Relaxed structures from a DFT study of a free-standing (0001) film of 6 cation layers cut from α (corundum, R-3c) Al2O3; indexed on a 4.8 × 4.8 × 13.0 Å cell, bare

They can include metastable forms, forms that only their symmetry keeps from distorting, and reference structures, such as a clean host or a free molecule. Many lattices were held, and may come from another functional. Learned potentials proposed many of the starting structures, and made any amorphous part.

A film (12 Al and 18 O atoms), relaxed in r2SCAN+rVV10:
30
Lattice="4.7496 0 0 2.3748 4.1133 0 0 0 25.1" pbc="T T F"
Al 2.393 4.11 7.003
O 1.698 0.036 7.148
O 3.893 1.432 7.148
O 1.587 2.634 7.147
Al 4.767 2.738 8.024
Al 2.393 1.367 8.287
O 5.504 1.458 9.293
O 3.29 2.741 9.293
O 5.508 4.017 9.293
Al 2.393 4.11 10.176
Al 4.767 2.739 10.618
O 4.044 1.26 11.471
O 1.66 2.852 11.471
O 3.848 4.104 11.471
Al 2.392 1.368 12.294
Al 2.392 4.11 12.806
O 3.115 0.105 13.629
O 0.937 1.373 13.629
O 3.125 2.625 13.629
Al 4.767 2.739 14.482
Al 2.392 1.368 14.924
O 4.026 1.46 15.807
O 6.245 2.737 15.807
O 4.03 4.02 15.807
Al 2.392 4.11 16.813
Al 4.767 2.739 17.076
O 5.461 1.328 17.952
O 3.198 2.843 17.952
O 5.642 4.046 17.952
Al 2.392 1.368 18.097
